Relaxed structures from a DFT study of an interstitial N2 molecule in amorphous In-Ga-Zn oxide (In:Ga:Zn = 1:3:2)

They can include metastable forms and reference structures, such as a clean host or a free molecule. Learned potentials proposed many of the starting structures, and made any amorphous part.

A periodic cell (Ga36In12N2O96Zn24), relaxed in r2SCAN:
170
Lattice="12.8171 0 0 0 12.8171 0 0 0 12.8171" pbc="T T T"
O 12.778 0.445 0.015
Ga 3.3 10.266 0.129
O 12.529 10.778 0.413
O 2.941 12.06 0.393
O 4.936 9.459 0.516
Ga 0.031 5.127 0.646
O 11.701 6.559 0.642
Ga 2.908 5.088 0.735
O 6.353 7.069 0.745
Ga 9.754 0.6 0.93
Zn 4.484 7.592 0.871
O 12.594 3.273 0.963
O 5.998 12.231 1.015
In 0.324 8.894 1.134
Ga 9.395 9.074 1.198
Ga 4.341 2.718 1.26
O 2.376 9.533 1.57
Zn 6.244 10.331 1.574
O 8.319 1.349 1.704
Zn 7.771 3.357 1.671
O 1.445 5.441 1.748
O 9.015 7.311 1.689
Ga 12.553 12.16 1.699
O 4.31 4.517 1.768
O 11.07 9.105 2
O 8.136 10.15 1.982
Zn 2.7 0.118 2.099
Ga 6.662 0.712 2.096
O 6.043 2.493 2.309
Ga 7.298 7.037 2.312
O 10.819 12.662 2.253
O 0.769 0.667 2.585
O 3.468 1.776 2.585
Ga 0.107 2.395 2.588
In 10.962 6.937 2.576
O 3.867 7.009 2.565
O 0.48 7.767 2.87
O 8.864 4.301 2.968
O 11.71 5.049 2.963
O 6.535 5.51 3.075
O 4.996 10.467 3.113
Ga 3.174 10.178 3.186
O 0.107 11.018 3.227
O 11.197 2.241 3.324
Ga 2.256 7.445 3.336
Ga 4.62 5.489 3.433
Ga 10.504 3.902 3.655
Zn 0.693 5.178 3.66
O 7.204 8.234 3.726
O 2.721 11.868 3.743
O 6.095 0.404 3.827
Ga 8.204 9.811 3.834
O 0.981 3.28 3.905
Ga 10.829 0.524 4.011
In 11.517 9.686 4.044
Ga 5.691 2.216 4.283
Ga 7.655 4.735 4.334
O 2.332 5.919 4.412
O 10.614 7.746 4.392
O 2.668 8.915 4.375
In 2.768 2.497 4.48
O 4.48 3.723 4.507
O 9.724 10.645 4.529
Ga 5.559 11.558 4.466
Ga 0.962 12.174 4.516
O 7.205 10.91 4.895
O 7.231 3.031 4.97
O 9.357 0.71 5.06
O 4.905 6.284 5.142
O 12.133 0.048 5.199
Zn 6.45 7.427 5.335
O 1.82 0.943 5.444
O 10.139 4.111 5.45
O 0.066 5.786 5.729
O 7.73 5.885 5.724
O 4.696 1.442 5.886
Zn 11.716 7.365 5.891
O 12.453 9.192 5.891
Zn 1.64 9.267 5.949
N 8.731 8.597 6.041
In 8.926 2.418 6.142
O 4.735 11.284 6.066
In 8.639 11.865 6.117
Ga 1.854 6.02 6.189
O 1.415 11.197 6.186
In 3.156 12.505 6.431
In 4.715 4.837 6.541
N 9.58 8.689 6.724
Zn 12.783 1.109 6.769
O 2.615 4.424 6.846
In 11.733 4.51 6.873
O 2.188 7.638 6.99
O 6.324 8.35 7.022
Zn 8.981 5.564 7.08
O 7.665 1.003 7.209
Ga 5.885 1.732 7.263
O 11.414 2.466 7.318
Zn 5.678 10.124 7.275
Zn 12.354 10.599 7.3
O 10.744 6.47 7.465
O 5.895 3.561 7.591
O 7.47 10.922 7.693
O 10.245 11.256 7.672
O 9.024 3.605 7.868
O 1.429 1.753 8.042
O 4.607 6.293 8.249
Ga 1.768 3.539 8.303
O 12.589 12.469 8.313
Ga 3.343 7.764 8.42
O 0.255 4.579 8.48
O 3.087 12.298 8.516
O 4.038 9.497 8.579
Ga 8.891 10.314 8.65
In 6.475 7.206 8.657
O 12.322 9.105 8.713
O 7.984 5.812 8.816
Ga 11.03 7.827 8.842
Ga 10.372 2.721 8.854
Zn 7.187 3.998 8.949
O 5.665 1.087 8.952
Ga 1.408 0.169 9.131
Ga 10.889 12.261 9.195
O 9.32 8.658 9.299
In 7.741 0.674 9.412
O 9.971 1.036 9.389
Zn 4.063 0.733 9.803
O 2.846 3.754 9.791
O 2.616 6.854 9.846
Ga 3.369 10.759 9.853
Zn 3.987 5.349 10.011
Zn 9.518 5.629 10.015
O 8.87 11.618 9.962
O 7.717 2.656 10.249
O 11.276 6.614 10.209
O 10.467 3.916 10.287
Zn 12.428 4.798 10.307
O 1.564 11.315 10.319
Zn 0.268 9.813 10.362
O 11.571 11.184 10.537
O 6.381 7.684 10.639
O 2.308 1.073 10.673
O 5.698 4.742 10.724
O 4.584 11.921 10.849
O 0.2 2.861 10.987
Zn 8.341 8.459 11.044
Ga 2.053 2.875 11.217
O 3.458 9.503 11.261
O 7.143 0.214 11.447
Zn 5.466 9.188 11.439
Zn 6.226 2.998 11.519
Ga 1.78 7.054 11.453
Zn 9.105 3.073 11.599
O 8.86 6.618 11.565
Ga 8.11 11.508 11.66
O 0.791 5.451 11.754
O 7.299 9.921 11.816
O 0.695 8.5 11.855
In 6.924 5.913 11.973
Zn 10.749 7.218 11.986
Zn 1.51 12.502 11.961
Ga 5.428 0.026 12.191
Ga 11.004 10.804 12.192
O 10.075 9.143 12.266
Ga 12.144 2.097 12.387
O 5.075 1.834 12.536
O 3.269 6.566 12.508
O 10.316 1.921 12.574
O 7.669 3.969 12.672
O 2.836 3.36 12.8
O 9.575 11.849 12.757

A periodic cell (Ga36In12N2O96Zn24), relaxed in HSE06:
170
Lattice="12.8171 0 0 0 12.8171 0 0 0 12.8171" pbc="T T T"
O 12.774 0.443 0.011
Ga 3.321 10.271 0.127
O 12.509 10.792 0.425
O 2.924 12.049 0.381
O 4.946 9.449 0.515
Ga 0.03 5.108 0.638
O 11.626 6.456 0.638
Ga 2.905 5.082 0.744
O 6.359 7.055 0.755
Ga 9.742 0.6 0.926
Zn 4.491 7.583 0.891
O 12.575 3.264 0.972
O 5.997 12.245 1
In 0.355 8.945 1.144
Ga 4.346 2.715 1.248
Ga 9.407 9.06 1.209
O 2.398 9.543 1.567
Zn 6.243 10.35 1.563
O 8.306 1.344 1.69
Zn 7.772 3.355 1.67
O 1.435 5.402 1.748
O 9.022 7.311 1.716
Ga 12.533 12.173 1.705
O 4.303 4.504 1.774
O 11.088 9.09 1.994
O 8.137 10.13 1.977
Zn 2.677 0.104 2.082
Ga 6.65 0.722 2.09
O 6.04 2.496 2.315
Ga 7.304 7.034 2.321
O 10.808 12.687 2.26
O 3.469 1.753 2.546
O 0.756 0.673 2.572
Ga 0.094 2.396 2.59
In 10.991 6.933 2.566
O 3.867 6.983 2.577
O 0.505 7.755 2.814
O 8.865 4.281 2.98
O 11.71 5.058 3.016
O 6.542 5.504 3.075
O 5 10.48 3.11
Ga 3.186 10.173 3.186
O 0.077 11.029 3.236
O 11.198 2.253 3.344
Ga 2.261 7.437 3.338
Ga 4.634 5.465 3.431
Ga 10.501 3.91 3.677
Zn 0.708 5.155 3.663
O 7.193 8.233 3.729
O 2.7 11.852 3.719
O 6.087 0.407 3.814
Ga 8.187 9.807 3.824
O 0.997 3.261 3.895
Ga 10.839 0.542 4.022
In 11.504 9.685 4.041
Ga 5.698 2.208 4.301
Ga 7.657 4.726 4.333
In 2.771 2.451 4.42
O 2.311 5.937 4.434
O 10.646 7.748 4.373
O 2.664 8.913 4.363
O 4.459 3.687 4.509
O 9.713 10.62 4.531
Ga 5.563 11.567 4.462
Ga 0.966 12.163 4.526
O 7.213 10.933 4.872
O 7.234 3.029 4.978
O 9.38 0.704 5.094
O 4.918 6.231 5.144
O 12.153 0.073 5.197
Zn 6.444 7.404 5.342
O 1.865 0.925 5.429
O 10.139 4.092 5.47
O 7.759 5.891 5.697
O 0.062 5.779 5.759
O 4.736 1.416 5.896
Zn 11.725 7.363 5.883
O 12.454 9.198 5.879
Zn 1.644 9.268 5.944
N 8.722 8.573 6.041
O 4.73 11.27 6.049
In 8.917 2.416 6.149
In 8.653 11.848 6.102
Ga 1.841 6.031 6.207
O 1.425 11.198 6.184
In 3.165 12.492 6.432
In 4.681 4.818 6.553
N 9.574 8.685 6.706
Zn 12.766 1.114 6.786
O 2.607 4.453 6.878
In 11.725 4.519 6.89
O 2.186 7.645 7.003
O 6.311 8.327 7.032
Zn 8.979 5.567 7.073
O 7.675 1.015 7.231
Ga 5.897 1.734 7.275
O 11.421 2.488 7.341
Zn 5.685 10.11 7.257
Zn 12.342 10.586 7.304
O 10.742 6.476 7.469
O 5.89 3.567 7.582
O 7.496 10.898 7.649
O 10.259 11.263 7.673
O 9.026 3.602 7.865
O 1.428 1.759 8.031
Ga 1.756 3.542 8.307
O 4.593 6.296 8.254
O 12.591 12.475 8.326
Ga 3.336 7.77 8.434
O 0.247 4.577 8.488
O 3.089 12.308 8.508
O 4.029 9.502 8.585
Ga 8.901 10.327 8.64
In 6.456 7.189 8.661
O 12.33 9.101 8.715
O 7.975 5.816 8.803
Ga 11.031 7.835 8.843
Ga 10.367 2.725 8.861
Zn 7.2 3.994 8.928
O 5.677 1.113 8.969
Ga 1.414 0.177 9.121
Ga 10.894 12.267 9.198
O 9.332 8.677 9.288
In 7.752 0.706 9.421
O 9.981 1.041 9.396
Zn 4.062 0.734 9.79
O 2.833 3.755 9.792
O 2.623 6.876 9.871
Ga 3.371 10.77 9.854
O 8.854 11.636 9.94
Zn 3.977 5.348 10.012
Zn 9.515 5.643 10.004
O 11.265 6.628 10.208
O 7.727 2.675 10.251
O 10.46 3.927 10.283
Zn 12.425 4.807 10.31
O 1.568 11.318 10.305
Zn 0.269 9.818 10.366
O 11.554 11.175 10.54
O 6.385 7.688 10.627
O 2.295 1.081 10.659
O 5.69 4.769 10.746
O 4.581 11.942 10.849
O 0.198 2.87 11.011
Zn 8.341 8.465 11.026
Ga 2.048 2.877 11.216
O 3.474 9.524 11.261
O 7.154 0.22 11.438
Zn 5.475 9.192 11.433
Zn 6.236 3.028 11.518
Ga 1.778 7.058 11.473
Zn 9.114 3.093 11.61
O 8.844 6.623 11.553
Ga 8.117 11.515 11.642
O 0.784 5.465 11.757
O 7.303 9.935 11.785
O 0.696 8.506 11.879
Zn 1.508 12.508 11.948
In 6.924 5.925 11.975
Zn 10.734 7.205 11.995
Ga 5.445 0.045 12.175
Ga 10.995 10.799 12.195
O 10.072 9.141 12.278
Ga 12.139 2.091 12.395
O 5.09 1.847 12.529
O 3.253 6.571 12.538
O 10.313 1.917 12.576
O 7.676 3.987 12.676
O 9.571 11.851 12.75
O 2.844 3.366 12.789
